Relaxed structures: P63/mmc Hf(0001) on I4/mcm Ta2B(001)

15 cells of Hf(0001) on 4 of Ta2B(001), with [25-70] along [010]; the film is strained by +2.5% and −1.4% in the plane and −0.3% along its normal. The learned potential PET-MAD placed the film on the substrate, for up to three pairs of terminations. DFT then relaxed up to 6 Å on each side of the interface, with the rest of the substrate held and the rest of the film rigid, and the same atoms of each slab alone.

The interface (B40Hf75Ta80), relaxed in r2SCAN+rVV10:
195
Lattice="11.5364 0 0 0 11.5364 0 0 0 35.84" pbc="T T F"
Ta 3.847 0.958 6.782
Ta 9.615 0.958 6.782
Ta 0.962 1.921 6.781
Ta 6.73 1.921 6.781
Ta 4.809 3.846 6.785
Ta 10.577 3.846 6.785
Ta 1.923 4.812 6.781
Ta 7.691 4.812 6.781
Ta 3.847 6.726 6.782
Ta 9.615 6.726 6.782
Ta 0.962 7.689 6.781
Ta 6.73 7.689 6.781
Ta 4.809 9.614 6.785
Ta 10.577 9.614 6.785
Ta 1.923 10.58 6.781
Ta 7.691 10.58 6.781
B 2.885 2.882 7.919
B 8.653 2.882 7.919
B 0.003 5.767 7.922
B 5.772 5.767 7.922
B 2.885 8.65 7.919
B 8.653 8.65 7.919
B 0.003 11.535 7.922
B 5.772 11.535 7.922
Ta 1.903 0.982 9.156
Ta 7.671 0.982 9.156
Ta 4.787 1.903 9.157
Ta 10.555 1.903 9.157
Ta 0.983 3.865 9.156
Ta 6.751 3.865 9.156
Ta 3.867 4.787 9.157
Ta 9.635 4.787 9.157
Ta 1.903 6.75 9.156
Ta 7.671 6.75 9.156
Ta 4.787 7.672 9.157
Ta 10.555 7.672 9.157
Ta 0.983 9.633 9.156
Ta 6.751 9.633 9.156
Ta 3.867 10.556 9.157
Ta 9.635 10.556 9.157
B 2.885 2.883 10.391
B 8.653 2.883 10.391
B 0.001 5.767 10.39
B 5.769 5.767 10.39
B 2.885 8.651 10.391
B 8.653 8.651 10.391
B 0.001 11.535 10.39
B 5.769 11.535 10.39
Ta 3.846 0.962 11.594
Ta 9.615 0.962 11.594
Ta 0.962 1.922 11.594
Ta 6.731 1.922 11.594
Ta 4.806 3.846 11.594
Ta 10.574 3.846 11.594
Ta 1.922 4.806 11.594
Ta 7.69 4.806 11.594
Ta 3.846 6.731 11.594
Ta 9.615 6.731 11.594
Ta 0.962 7.69 11.594
Ta 6.731 7.69 11.594
Ta 4.806 9.615 11.594
Ta 10.574 9.615 11.594
Ta 1.922 10.574 11.594
Ta 7.69 10.574 11.594
B 8.655 2.887 12.837
B 5.77 5.778 12.772
B 11.534 5.771 12.77
B 2.884 8.648 12.783
B 8.647 8.652 12.803
B 5.772 11.533 12.757
B 11.535 11.53 12.797
B 2.886 2.884 12.896
Ta 1.92 0.937 14.022
Ta 7.685 0.959 14.017
Ta 4.832 1.903 14.02
Ta 10.585 1.911 14.021
Ta 0.947 3.857 14.02
Ta 6.729 3.869 14.019
Ta 3.867 4.825 14.022
Ta 9.627 4.813 14.024
Ta 1.909 6.726 14.02
Ta 7.676 6.736 14.031
Ta 4.801 7.69 14.029
Ta 10.564 7.678 14.021
Ta 0.967 9.605 14.026
Ta 6.725 9.625 14.027
Ta 3.873 10.553 14.029
Ta 9.616 10.566 14.025
B 2.884 2.882 15.105
B 8.669 2.889 15.204
B 0.003 0.001 15.28
B 11.533 5.744 15.335
B 8.642 8.652 15.311
B 5.787 0.026 15.379
B 5.771 5.773 15.365
B 2.863 8.631 15.358
Ta 3.825 0.997 16.402
Ta 9.626 0.956 16.449
Ta 6.768 1.979 16.425
Ta 4.799 3.822 16.438
Ta 10.588 3.809 16.438
Ta 1.956 4.764 16.448
Ta 7.709 4.819 16.442
Ta 3.828 6.704 16.443
Ta 9.582 6.722 16.44
Ta 0.916 7.667 16.426
Ta 6.663 7.761 16.424
Ta 10.581 9.604 16.442
Ta 1.91 10.587 16.408
Ta 7.717 10.591 16.439
Ta 0.992 1.921 16.465
Ta 4.714 9.707 16.567
B 5.833 0.083 17.347
B 2.808 8.586 17.359
B 11.531 5.727 17.474
B 5.769 5.78 17.466
B 8.623 8.655 17.505
B 8.691 2.892 17.566
B 0.026 11.512 17.561
B 2.928 2.846 17.667
Hf 7.753 1.012 18.941
Hf 4.873 1.755 18.944
Hf 6.822 3.868 18.927
Hf 1.86 6.664 18.937
Hf 7.555 6.859 18.897
Hf 10.55 7.601 18.921
Hf 4.58 7.859 18.921
Hf 1.121 9.555 18.938
Hf 6.565 9.831 18.917
Hf 1.997 0.884 18.957
Hf 10.598 1.847 18.976
Hf 1.035 3.83 18.977
Hf 3.977 4.771 18.974
Hf 9.654 4.781 18.951
Hf 9.651 10.448 18.965
Hf 4.176 10.264 21.506
Hf 8.856 3.245 21.636
Hf 11.192 5.578 21.624
Hf 9.574 0.219 21.702
Hf 6.481 0.935 21.69
Hf 3.41 1.799 21.709
Hf 0.349 2.545 21.718
Hf 5.739 4.004 21.708
Hf 2.683 4.871 21.711
Hf 8.176 6.261 21.707
Hf 5.073 7.113 21.709
Hf 1.97 7.961 21.683
Hf 10.438 8.688 21.707
Hf 7.327 9.37 21.709
Hf 1.1 11.026 21.706
Hf 11.366 0.765 24.118
Hf 8.29 1.534 24.118
Hf 5.213 2.303 24.118
Hf 2.137 3.072 24.118
Hf 10.597 3.841 24.118
Hf 7.521 4.61 24.118
Hf 4.444 5.379 24.118
Hf 1.368 6.148 24.118
Hf 9.828 6.918 24.118
Hf 6.752 7.687 24.118
Hf 3.675 8.456 24.118
Hf 0.599 9.225 24.118
Hf 9.059 9.994 24.118
Hf 5.982 10.763 24.118
Hf 2.906 11.532 24.118
Hf 9.608 0.214 26.672
Hf 6.532 0.983 26.672
Hf 3.455 1.752 26.672
Hf 0.379 2.521 26.672
Hf 8.839 3.291 26.672
Hf 5.763 4.06 26.672
Hf 2.686 4.829 26.672
Hf 11.146 5.598 26.672
Hf 8.07 6.367 26.672
Hf 4.994 7.136 26.672
Hf 1.917 7.905 26.672
Hf 10.377 8.674 26.672
Hf 7.301 9.443 26.672
Hf 4.224 10.212 26.672
Hf 1.148 10.982 26.672
Hf 11.364 0.758 29.081
Hf 8.287 1.527 29.081
Hf 5.211 2.296 29.081
Hf 2.135 3.065 29.081
Hf 10.595 3.834 29.081
Hf 7.518 4.604 29.081
Hf 4.442 5.373 29.081
Hf 1.365 6.142 29.081
Hf 9.825 6.911 29.081
Hf 6.749 7.68 29.081
Hf 3.673 8.449 29.081
Hf 0.596 9.218 29.081
Hf 9.056 9.987 29.081
Hf 5.98 10.756 29.081
Hf 2.904 11.525 29.081

The strained slab of P63/mmc Hf(0001) alone (Hf75), relaxed in r2SCAN+rVV10:
75
Lattice="11.5364 0 0 0 11.5364 0 0 0 23.04" pbc="T T F"
Hf 11.456 0.634 6.619
Hf 8.381 1.404 6.618
Hf 5.304 2.174 6.618
Hf 2.228 2.943 6.618
Hf 10.687 3.711 6.618
Hf 7.611 4.48 6.619
Hf 4.534 5.247 6.618
Hf 1.458 6.018 6.619
Hf 9.918 6.786 6.618
Hf 6.843 7.557 6.618
Hf 3.765 8.326 6.618
Hf 0.691 9.095 6.618
Hf 9.148 9.864 6.618
Hf 6.073 10.632 6.618
Hf 2.996 11.401 6.618
Hf 9.7 0.083 8.969
Hf 6.624 0.853 8.968
Hf 3.547 1.622 8.968
Hf 0.471 2.391 8.968
Hf 8.932 3.16 8.969
Hf 5.855 3.929 8.969
Hf 2.778 4.698 8.969
Hf 11.238 5.467 8.969
Hf 8.162 6.237 8.969
Hf 5.086 7.005 8.968
Hf 2.009 7.775 8.969
Hf 10.47 8.544 8.967
Hf 7.393 9.313 8.97
Hf 4.317 10.082 8.969
Hf 1.24 10.851 8.97
Hf 11.452 0.64 11.52
Hf 8.375 1.409 11.52
Hf 5.299 2.178 11.52
Hf 2.222 2.947 11.52
Hf 10.682 3.716 11.52
Hf 7.606 4.486 11.52
Hf 4.53 5.255 11.52
Hf 1.453 6.024 11.52
Hf 9.913 6.793 11.52
Hf 6.837 7.562 11.52
Hf 3.761 8.331 11.52
Hf 0.684 9.1 11.52
Hf 9.144 9.869 11.52
Hf 6.068 10.638 11.52
Hf 2.992 11.407 11.52
Hf 9.694 0.089 14.075
Hf 6.617 0.859 14.075
Hf 3.541 1.628 14.075
Hf 0.465 2.397 14.075
Hf 8.925 3.166 14.075
Hf 5.848 3.935 14.075
Hf 2.772 4.704 14.075
Hf 11.232 5.473 14.075
Hf 8.155 6.242 14.075
Hf 5.079 7.011 14.075
Hf 2.003 7.78 14.075
Hf 10.463 8.55 14.075
Hf 7.386 9.319 14.075
Hf 4.31 10.088 14.075
Hf 1.234 10.857 14.075
Hf 11.449 0.633 16.484
Hf 8.373 1.402 16.484
Hf 5.296 2.171 16.484
Hf 2.22 2.941 16.484
Hf 10.68 3.71 16.484
Hf 7.604 4.479 16.484
Hf 4.527 5.248 16.484
Hf 1.451 6.017 16.484
Hf 9.911 6.786 16.484
Hf 6.835 7.555 16.484
Hf 3.758 8.324 16.484
Hf 0.682 9.093 16.484
Hf 9.142 9.863 16.484
Hf 6.066 10.632 16.484
Hf 2.989 11.401 16.484

The interface (B40Hf75Ta80), relaxed in r2SCAN+rVV10:
195
Lattice="11.5364 0 0 0 11.5364 0 0 0 36" pbc="T T F"
B 2.886 2.882 6.531
B 8.654 2.882 6.531
B 2.886 8.65 6.531
B 8.654 8.65 6.531
Ta 1.904 0.962 7.167
Ta 7.672 0.962 7.167
Ta 4.807 1.903 7.165
Ta 10.575 1.903 7.165
Ta 0.965 3.869 7.166
Ta 6.733 3.869 7.166
Ta 3.872 4.804 7.163
Ta 9.64 4.804 7.163
Ta 1.904 6.731 7.167
Ta 7.672 6.731 7.167
Ta 4.807 7.671 7.165
Ta 10.575 7.671 7.165
Ta 0.965 9.637 7.166
Ta 6.733 9.637 7.166
Ta 3.872 10.572 7.163
Ta 9.64 10.572 7.163
B 2.888 2.885 8.313
B 8.657 2.885 8.313
B 2.888 8.653 8.313
B 8.657 8.653 8.313
B 0.002 -0.001 8.421
B 5.771 -0.001 8.421
B 0.002 5.767 8.421
B 5.771 5.767 8.421
Ta 3.853 0.982 9.58
Ta 9.621 0.982 9.58
Ta 0.986 1.918 9.582
Ta 6.754 1.918 9.582
Ta 4.785 3.852 9.582
Ta 10.553 3.852 9.582
Ta 1.918 4.785 9.581
Ta 7.686 4.785 9.581
Ta 3.853 6.75 9.58
Ta 9.621 6.75 9.58
Ta 0.986 7.686 9.582
Ta 6.754 7.686 9.582
Ta 4.785 9.62 9.582
Ta 10.553 9.62 9.582
Ta 1.918 10.553 9.581
Ta 7.686 10.553 9.581
B 0.002 -0.001 10.768
B 5.77 -0.001 10.768
B 0.002 5.767 10.768
B 5.77 5.767 10.768
B 2.885 2.883 10.878
B 8.653 2.883 10.878
B 2.885 8.651 10.878
B 8.653 8.651 10.878
Ta 1.922 0.962 12.023
Ta 7.69 0.962 12.023
Ta 4.806 1.922 12.023
Ta 10.574 1.922 12.023
Ta 0.962 3.846 12.023
Ta 6.731 3.846 12.023
Ta 3.846 4.806 12.023
Ta 9.615 4.806 12.023
Ta 1.922 6.731 12.023
Ta 7.69 6.731 12.023
Ta 4.806 7.69 12.023
Ta 10.574 7.69 12.023
Ta 0.962 9.615 12.023
Ta 6.731 9.615 12.023
Ta 3.846 10.574 12.023
Ta 9.615 10.574 12.023
B 2.885 2.887 13.11
B 8.655 2.872 13.126
B 2.877 8.661 13.131
B 8.654 8.651 13.112
B 5.773 0 13.39
B 11.533 0.005 13.39
B 5.784 5.758 13.418
B 11.52 5.769 13.412
Ta 3.824 1.012 14.444
Ta 9.584 0.982 14.449
Ta 1.004 1.964 14.447
Ta 4.769 3.802 14.437
Ta 10.532 3.801 14.444
Ta 7.735 4.737 14.444
Ta 1.948 4.787 14.445
Ta 3.819 6.762 14.414
Ta 0.975 7.727 14.434
Ta 6.783 7.717 14.446
Ta 4.788 9.586 14.427
Ta 1.953 10.569 14.433
Ta 6.772 1.935 14.462
Ta 9.562 6.762 14.459
Ta 10.527 9.588 14.454
Ta 7.72 10.518 14.46
B 5.783 5.754 15.439
B 0.009 0.022 15.511
B 11.506 5.79 15.464
B 5.759 11.511 15.536
B 2.865 8.673 15.675
B 8.681 2.799 15.851
B 2.882 2.948 15.85
B 8.637 8.633 15.912
Ta 4.75 7.618 16.844
Ta 3.825 10.605 16.847
Ta 7.667 0.828 16.891
Ta 1.852 1.048 16.911
Ta 4.818 1.863 16.901
Ta 10.681 1.937 16.851
Ta 6.793 3.786 16.896
Ta 0.972 4.081 16.89
Ta 4.054 4.825 16.866
Ta 9.6 4.794 16.892
Ta 1.889 6.734 16.871
Ta 7.53 6.695 16.909
Ta 10.563 7.578 16.918
Ta 6.659 9.609 16.905
Ta 0.913 9.692 16.897
Ta 9.71 10.567 16.919
B 2.855 8.669 17.405
B 8.657 2.687 17.713
B 2.815 3.033 17.663
B 8.702 8.66 17.755
Hf 9.901 0.86 19.408
Hf 2.87 5.281 19.363
Hf 6.883 1.794 19.489
Hf 0.727 2.931 19.451
Hf 6.01 4.873 19.474
Hf 0.021 6.109 19.478
Hf 8.545 6.969 19.549
Hf 2.269 8.42 19.539
Hf 10.718 9.159 19.468
Hf 7.827 10.211 19.506
Hf 4.802 10.942 19.508
Hf 1.482 11.403 19.496
Hf 3.855 2.345 19.62
Hf 9.205 3.97 19.614
Hf 5.468 7.916 19.574
Hf 2.906 10.253 21.948
Hf 8.247 0.361 21.978
Hf 5.195 1.024 22.019
Hf 2.052 1.769 21.989
Hf 10.539 2.565 21.991
Hf 7.42 3.4 21.99
Hf 4.404 4.153 22.005
Hf 1.306 4.824 21.965
Hf 9.821 5.699 22.018
Hf 6.714 6.443 21.999
Hf 3.615 7.148 21.975
Hf 0.542 7.94 21.988
Hf 9.006 8.759 22.013
Hf 5.953 9.55 22.006
Hf 11.279 11.018 21.95
Hf 1.53 0.059 24.483
Hf 9.99 0.828 24.483
Hf 6.914 1.597 24.483
Hf 3.837 2.366 24.483
Hf 0.761 3.135 24.483
Hf 9.221 3.904 24.483
Hf 6.144 4.673 24.483
Hf 3.068 5.442 24.483
Hf 11.528 6.211 24.483
Hf 8.452 6.981 24.483
Hf 5.375 7.75 24.483
Hf 2.299 8.519 24.483
Hf 10.759 9.288 24.483
Hf 7.683 10.057 24.483
Hf 4.606 10.826 24.483
Hf 8.232 0.277 27.037
Hf 5.156 1.046 27.037
Hf 2.079 1.815 27.037
Hf 10.539 2.585 27.037
Hf 7.463 3.354 27.037
Hf 4.387 4.123 27.037
Hf 1.31 4.892 27.037
Hf 9.77 5.661 27.037
Hf 6.694 6.43 27.037
Hf 3.617 7.199 27.037
Hf 0.541 7.968 27.037
Hf 9.001 8.737 27.037
Hf 5.925 9.506 27.037
Hf 2.848 10.275 27.037
Hf 11.308 11.045 27.037
Hf 1.528 0.052 29.447
Hf 9.988 0.821 29.447
Hf 6.911 1.59 29.447
Hf 3.835 2.359 29.447
Hf 0.758 3.128 29.447
Hf 9.218 3.897 29.447
Hf 6.142 4.667 29.447
Hf 3.066 5.436 29.447
Hf 11.526 6.205 29.447
Hf 8.449 6.974 29.447
Hf 5.373 7.743 29.447
Hf 2.297 8.512 29.447
Hf 10.757 9.281 29.447
Hf 7.68 10.05 29.447
Hf 4.604 10.819 29.447

The interface (B40Hf75Ta80), relaxed in r2SCAN+rVV10:
195
Lattice="11.5364 0 0 0 11.5364 0 0 0 35.84" pbc="T T F"
B 0.002 0.001 6.514
B 5.771 0.001 6.514
B 2.888 2.881 6.511
B 8.656 2.881 6.511
B 0.002 5.77 6.514
B 5.771 5.77 6.514
B 2.888 8.65 6.511
B 8.656 8.65 6.511
Ta 1.908 0.979 7.149
Ta 7.676 0.979 7.149
Ta 4.792 1.908 7.148
Ta 10.56 1.908 7.148
Ta 0.984 3.866 7.145
Ta 6.752 3.866 7.145
Ta 3.866 4.789 7.145
Ta 9.635 4.789 7.145
Ta 1.908 6.747 7.149
Ta 7.676 6.747 7.149
Ta 4.792 7.676 7.148
Ta 10.56 7.676 7.148
Ta 0.984 9.634 7.145
Ta 6.752 9.634 7.145
Ta 3.866 10.557 7.145
Ta 9.635 10.557 7.145
B 2.887 2.885 8.342
B 8.655 2.885 8.342
B 0.002 5.767 8.343
B 5.77 5.767 8.343
B 2.887 8.653 8.342
B 8.655 8.653 8.342
B 0.002 11.535 8.343
B 5.77 11.535 8.343
Ta 3.855 0.969 9.588
Ta 9.624 0.969 9.588
Ta 0.97 1.915 9.588
Ta 6.738 1.915 9.588
Ta 4.799 3.854 9.588
Ta 10.567 3.854 9.588
Ta 1.915 4.799 9.587
Ta 7.684 4.799 9.587
Ta 3.855 6.737 9.588
Ta 9.624 6.737 9.588
Ta 0.97 7.684 9.588
Ta 6.738 7.684 9.588
Ta 4.799 9.623 9.588
Ta 10.567 9.623 9.588
Ta 1.915 10.568 9.587
Ta 7.684 10.568 9.587
B 0.002 -0.001 10.839
B 5.77 -0.001 10.839
B 2.885 2.883 10.838
B 8.653 2.883 10.838
B 0.002 5.767 10.839
B 5.77 5.767 10.839
B 2.885 8.651 10.838
B 8.653 8.651 10.838
Ta 1.932 0.947 11.997
Ta 7.698 0.958 12.014
Ta 4.811 1.935 12.006
Ta 10.583 1.935 11.999
Ta 0.954 3.836 12.012
Ta 6.721 3.841 12.009
Ta 3.836 4.816 12.001
Ta 9.606 4.81 12.017
Ta 1.935 6.719 12.016
Ta 7.707 6.724 11.999
Ta 4.816 7.701 12.012
Ta 10.588 7.695 12.004
Ta 0.96 9.597 12.001
Ta 6.723 9.603 12
Ta 3.84 10.58 12.016
Ta 9.603 10.584 11.996
B 5.767 0.009 13.209
B 2.877 2.884 13.229
B 0.002 5.757 13.216
B 5.769 5.776 13.21
B 2.897 8.649 13.245
B 8.664 8.652 13.237
B 0.002 11.527 13.205
B 8.641 2.885 13.25
Ta 3.846 0.963 14.434
Ta 9.617 0.952 14.421
Ta 0.954 1.902 14.411
Ta 6.704 1.936 14.437
Ta 10.574 3.834 14.429
Ta 4.792 3.865 14.423
Ta 1.912 4.806 14.431
Ta 7.685 4.813 14.435
Ta 3.857 6.731 14.434
Ta 9.627 6.716 14.411
Ta 0.974 7.67 14.433
Ta 6.744 7.695 14.415
Ta 4.829 9.623 14.431
Ta 10.595 9.601 14.409
Ta 1.93 10.565 14.409
Ta 7.693 10.581 14.428
B 2.839 2.888 15.639
B 8.605 2.885 15.632
B 2.935 8.646 15.642
B 8.705 8.645 15.627
B 5.765 0.048 15.695
B 11.532 5.718 15.683
B 5.77 5.812 15.669
B 0.011 11.487 15.652
Ta 1.797 1.022 16.844
Ta 10.446 1.814 16.835
Ta 9.506 4.784 16.823
Ta 10.66 7.601 16.836
Ta 6.861 9.728 16.844
Ta 9.732 10.46 16.83
Ta 3.855 10.654 16.827
Ta 7.678 0.992 16.859
Ta 4.664 1.965 16.891
Ta 0.912 3.808 16.855
Ta 6.693 3.944 16.88
Ta 3.904 4.748 16.902
Ta 1.984 6.66 16.875
Ta 7.645 6.87 16.853
Ta 4.828 7.746 16.858
Ta 1.115 9.524 16.852
Hf 5.869 0.429 19.378
Hf 8.189 2.75 19.415
Hf 10.603 5.182 19.447
Hf 8.853 11.323 19.383
Hf 2.869 1.208 19.468
Hf 11.362 2.143 19.482
Hf 5.182 3.432 19.519
Hf 2.129 4.315 19.465
Hf 7.403 5.747 19.459
Hf 4.296 6.499 19.465
Hf 1.14 7.478 19.534
Hf 9.582 8.26 19.452
Hf 6.458 8.783 19.476
Hf 3.429 9.564 19.454
Hf 0.331 10.55 19.453
Hf 1.035 0.691 21.917
Hf 9.511 1.444 21.915
Hf 6.451 2.152 21.924
Hf 3.342 2.973 21.943
Hf 0.262 3.801 21.932
Hf 8.732 4.497 21.894
Hf 5.645 5.269 21.939
Hf 2.555 6.059 21.936
Hf 10.967 6.842 21.938
Hf 7.919 7.581 21.924
Hf 4.813 8.354 21.938
Hf 1.775 9.184 21.943
Hf 10.243 9.899 21.931
Hf 7.169 10.647 21.907
Hf 4.13 11.426 21.893
Hf 5.851 0.457 24.422
Hf 2.774 1.226 24.422
Hf 11.234 1.995 24.422
Hf 8.158 2.764 24.422
Hf 5.082 3.533 24.422
Hf 2.005 4.302 24.422
Hf 10.465 5.071 24.422
Hf 7.389 5.84 24.422
Hf 4.312 6.609 24.422
Hf 1.236 7.379 24.422
Hf 9.696 8.148 24.422
Hf 6.62 8.917 24.422
Hf 3.543 9.686 24.422
Hf 0.467 10.455 24.422
Hf 8.927 11.224 24.422
Hf 1.016 0.675 26.976
Hf 9.476 1.444 26.976
Hf 6.4 2.213 26.976
Hf 3.324 2.983 26.976
Hf 0.247 3.752 26.976
Hf 8.707 4.521 26.976
Hf 5.631 5.29 26.976
Hf 2.555 6.059 26.976
Hf 11.015 6.828 26.976
Hf 7.938 7.597 26.976
Hf 4.862 8.366 26.976
Hf 1.786 9.135 26.976
Hf 10.245 9.904 26.976
Hf 7.169 10.674 26.976
Hf 4.093 11.443 26.976
Hf 5.848 0.45 29.385
Hf 2.772 1.219 29.385
Hf 11.232 1.988 29.385
Hf 8.156 2.757 29.385
Hf 5.079 3.526 29.385
Hf 2.003 4.295 29.385
Hf 10.463 5.065 29.385
Hf 7.386 5.834 29.385
Hf 4.31 6.603 29.385
Hf 1.234 7.372 29.385
Hf 9.694 8.141 29.385
Hf 6.617 8.91 29.385
Hf 3.541 9.679 29.385
Hf 0.465 10.448 29.385
Hf 8.925 11.217 29.385
